Relaxed structures: C2/c Y2MoO6(100) on Fm-3m CeO2(110)

1 cell of Y2MoO6(100) on 3 of CeO2(110), with [001] along [001]; the film is strained by +4.8% and +1.6% in the plane and −1.9% along its normal. The learned potential PET-MAD placed the film on the substrate, for up to three pairs of terminations. DFT then relaxed up to 6 Å on each side of the interface, with the rest of the substrate held and the rest of the film rigid, and the same atoms of each slab alone.

The interface (30 Ce, 12 Mo, 132 O and 24 Y atoms), relaxed in r2SCAN+rVV10:
198
Lattice="0 5.4222 0 -11.5022 0 0 0 0 56" pbc="T T F"
O -7.668 1.415 7.111
O -3.834 1.415 7.111
O 0 1.415 7.111
O -7.677 3.987 7.115
O -3.842 3.987 7.115
O -0.008 3.987 7.115
Ce -9.584 2.706 7.239
Ce -5.75 2.706 7.239
Ce -1.916 2.706 7.239
Ce -7.668 5.419 8.875
Ce -3.833 5.419 8.875
Ce 0.001 5.419 8.875
O -9.583 1.36 8.986
O -5.748 1.36 8.986
O -1.915 1.36 8.986
O -9.585 4.057 8.986
O -5.751 4.057 8.986
O -1.917 4.057 8.986
O -7.668 1.354 10.902
O -3.833 1.354 10.902
O 0.001 1.354 10.902
Ce -9.585 2.711 10.946
Ce -5.751 2.711 10.946
Ce -1.917 2.711 10.946
O -7.669 4.06 10.901
O -3.835 4.06 10.901
O -0.001 4.06 10.901
Ce -7.668 0 12.81
Ce -3.834 0 12.81
Ce 0 0 12.81
O -9.585 1.355 12.81
O -5.751 1.355 12.81
O -1.917 1.355 12.81
O -9.585 4.067 12.81
O -5.751 4.067 12.81
O -1.917 4.067 12.81
O -7.668 1.355 14.728
O -3.834 1.355 14.728
O 0 1.355 14.728
Ce -9.585 2.711 14.728
Ce -5.751 2.711 14.728
Ce -1.917 2.711 14.728
O -7.668 4.067 14.728
O -3.834 4.067 14.728
O 0 4.067 14.728
Ce -7.668 0 16.645
Ce -3.834 0 16.645
Ce 0 0 16.645
O -9.585 1.355 16.645
O -5.751 1.355 16.645
O -1.917 1.355 16.645
O -9.585 4.067 16.645
O -5.751 4.067 16.645
O -1.917 4.067 16.645
O -7.668 1.355 18.562
O -3.834 1.355 18.562
O 0 1.355 18.562
Ce -9.585 2.711 18.562
Ce -5.751 2.711 18.562
Ce -1.917 2.711 18.562
O -7.668 4.067 18.562
O -3.834 4.067 18.562
O 0 4.067 18.562
O -9.594 4.032 20.423
Ce -7.667 0.013 20.481
Ce -3.838 0.034 20.488
O -9.542 1.312 20.482
O -2.005 1.342 20.507
O -5.729 1.41 20.451
O -5.787 4.112 20.525
O -1.854 4.059 20.483
Ce -0.004 5.381 20.474
O -0.029 1.332 22.277
Ce -9.589 2.609 22.346
O -3.758 4.058 22.318
O -7.527 1.365 22.437
Ce -5.773 2.851 22.401
O -7.848 4.071 22.444
Ce -1.895 2.686 22.462
O -11.342 4.048 22.49
O -4.034 1.374 22.592
O -5.71 4.372 24.019
O -1.882 1.23 24.15
O -9.668 1.358 24.094
O -1.875 4.08 24.216
Ce -7.79 0.005 24.334
Ce 0.001 0.04 24.291
Ce -3.653 5.302 24.276
O -9.609 4.447 25.314
O -6.851 1.294 25.549
O -0.147 0.62 26.52
O -2.066 2.534 26.626
O -5.195 3.416 26.595
O -3.386 5.361 26.578
Y -6.885 2.022 27.625
Y -9.877 4.721 27.58
Mo -1.028 1.737 27.692
Mo -4.357 4.442 27.751
O -0.033 3.147 28.34
O -5.296 0.446 28.444
O -8.268 0.552 28.509
O -8.534 3.266 28.52
O -2.186 1.054 28.911
O -3.115 3.758 28.878
O -11.087 0.457 29.017
O -5.684 3.213 29.067
Y -9.64 1.916 30
Y -7.186 4.645 30.022
Y -1.107 4.647 30.036
Y -4.171 1.931 30.073
O -5.735 0.621 31.14
O -11.068 3.344 31.114
O -3.079 0.1 31.239
O -2.212 2.826 31.25
O -8.631 0.51 31.405
O -8.178 3.218 31.409
O -0.183 0.741 31.642
O -5.115 3.427 31.666
Mo -1.01 2.158 32.383
Mo -4.277 4.854 32.378
Y -7.084 1.728 32.592
Y -9.721 4.434 32.591
O -4.952 0.667 33.531
O -0.292 3.385 33.536
O -2.024 1.325 33.614
O -3.268 4.023 33.608
O -9.022 2.625 34.049
O -10.746 0.557 34.128
O -6.09 3.281 34.127
O -7.773 5.341 34.05
Y -3.963 2.219 35.071
Y -1.326 4.934 35.067
Mo -10.036 1.79 35.276
Mo -6.767 4.512 35.286
O -5.91 0.497 36.04
O -10.872 3.187 36.054
O -2.87 0.731 36.224
O -2.416 3.438 36.221
O -8.844 1.149 36.438
O -7.964 3.846 36.436
O -11.482 0.582 36.532
O -5.312 3.299 36.526
Y -6.82 2.037 37.625
Y -1.416 2.032 37.633
Y -9.981 4.736 37.63
Y -3.877 4.744 37.627
O -5.32 0.771 38.723
O -11.489 3.484 38.729
O -7.956 0.202 38.821
O -8.835 2.925 38.825
O -2.426 0.624 39.036
O -2.88 3.339 39.037
O -10.892 0.861 39.216
O -5.926 3.588 39.205
Mo -10.028 2.259 39.977
Mo -6.761 4.986 39.982
Y -3.97 1.84 40.189
Y -1.332 4.556 40.19
O -6.043 0.791 41.134
O -10.703 3.494 41.129
O -9.018 1.428 41.206
O -7.775 4.153 41.212
O -3.271 0.031 41.647
O -2.021 2.746 41.648
O -0.339 0.686 41.725
O -4.995 3.385 41.726
Y -7.077 2.34 42.665
Y -9.714 5.046 42.669
Mo -1.016 1.918 42.884
Mo -4.285 4.618 42.874
O -0.159 3.325 43.638
O -5.121 0.593 43.652
O -8.185 0.84 43.837
O -8.605 3.553 43.839
O -2.215 1.268 44.05
O -3.082 3.969 44.033
O -11.071 0.721 44.135
O -5.727 3.418 44.144
Y -9.648 2.144 45.203
Y -7.142 4.855 45.204
Y -4.126 2.162 45.269
Y -1.163 4.875 45.264
O -5.778 0.969 46.108
O -11.01 3.685 46.102
O -3.166 0.39 46.523
O -2.121 3.103 46.52
O -8.559 0.83 46.757
O -8.228 3.541 46.757
O -0.061 0.91 46.951
O -5.218 3.614 46.955
Y -6.847 2.004 47.527
Y -9.941 4.718 47.524
Mo -0.969 2.335 47.731
Mo -4.317 5.042 47.735
O -5.443 0.615 48.719
O -11.348 3.333 48.714
O -1.955 1.592 48.876
O -3.331 4.301 48.88

The strained slab of C2/c Y2MoO6(100) alone (12 Mo, 72 O and 24 Y atoms), relaxed in r2SCAN+rVV10:
108
Lattice="0 5.4222 0 -11.5022 0 0 0 0 35.84" pbc="T T F"
O -1.995 2.454 6.718
O -3.312 5.166 6.726
O -11.364 0.74 6.888
O -5.445 3.452 6.889
Mo -0.99 1.74 7.864
Mo -4.318 4.449 7.87
Y -6.854 2.082 8.062
Y -9.951 4.795 8.061
O -5.222 0.463 8.633
O -0.085 3.178 8.624
O -8.241 0.549 8.822
O -8.565 3.26 8.817
O -2.124 0.974 9.085
O -3.177 3.681 9.085
O -11.012 0.391 9.5
O -5.791 3.102 9.499
Y -4.132 1.895 10.329
Y -1.171 4.608 10.319
Y -9.641 1.935 10.369
Y -7.161 4.648 10.372
O -5.724 0.613 11.437
O -11.081 3.33 11.429
O -3.083 0.082 11.52
O -2.215 2.802 11.53
O -8.615 0.517 11.732
O -8.191 3.227 11.73
O -0.195 0.729 11.992
O -5.113 3.427 11.996
Mo -1.011 2.159 12.694
Mo -4.278 4.855 12.689
Y -7.085 1.73 12.903
Y -9.723 4.435 12.901
O -4.954 0.668 13.841
O -0.293 3.386 13.847
O -2.025 1.326 13.924
O -3.269 4.024 13.918
O -10.748 0.558 14.439
O -9.024 2.626 14.36
O -6.091 3.282 14.438
O -7.774 5.342 14.361
Y -3.965 2.22 15.382
Y -1.327 4.936 15.378
Mo -10.038 1.791 15.586
Mo -6.769 4.513 15.597
O -5.911 0.498 16.351
O -10.873 3.188 16.365
O -2.872 0.732 16.535
O -2.417 3.439 16.532
O -8.846 1.15 16.748
O -7.966 3.847 16.747
O -11.483 0.583 16.843
O -5.314 3.3 16.837
Y -6.822 2.038 17.936
Y -1.417 2.033 17.944
Y -9.983 4.737 17.94
Y -3.878 4.745 17.938
O -5.322 0.772 19.034
O -11.491 3.485 19.04
O -7.957 0.203 19.132
O -8.837 2.926 19.135
O -2.428 0.625 19.347
O -2.881 3.34 19.348
O -10.893 0.862 19.527
O -5.928 3.59 19.516
Mo -10.03 2.26 20.287
Mo -6.762 4.987 20.292
Y -3.972 1.841 20.5
Y -1.334 4.557 20.501
O -6.044 0.792 21.445
O -10.705 3.495 21.439
O -9.02 1.429 21.516
O -7.777 4.154 21.523
O -3.273 0.032 21.958
O -0.34 0.688 22.036
O -2.023 2.747 21.959
O -4.997 3.386 22.037
Y -7.079 2.341 22.976
Y -9.716 5.047 22.98
Mo -1.018 1.919 23.195
Mo -4.287 4.619 23.184
O -0.16 3.326 23.949
O -5.122 0.594 23.963
O -8.187 0.841 24.147
O -8.607 3.554 24.15
O -3.083 3.97 24.344
O -11.073 0.722 24.446
O -2.216 1.269 24.36
O -5.728 3.419 24.454
Y -9.65 2.145 25.514
Y -7.143 4.856 25.515
Y -4.127 2.163 25.58
Y -1.164 4.877 25.575
O -5.779 0.97 26.419
O -11.012 3.686 26.413
O -3.167 0.391 26.834
O -2.122 3.105 26.831
O -8.561 0.831 27.067
O -8.229 3.542 27.068
O -0.062 0.911 27.262
O -5.22 3.616 27.266
Y -6.848 2.005 27.838
Y -9.942 4.719 27.835
Mo -0.971 2.336 28.042
Mo -4.319 5.043 28.046
O -5.445 0.616 29.03
O -11.349 3.334 29.025
O -1.956 1.593 29.186
O -3.333 4.302 29.191
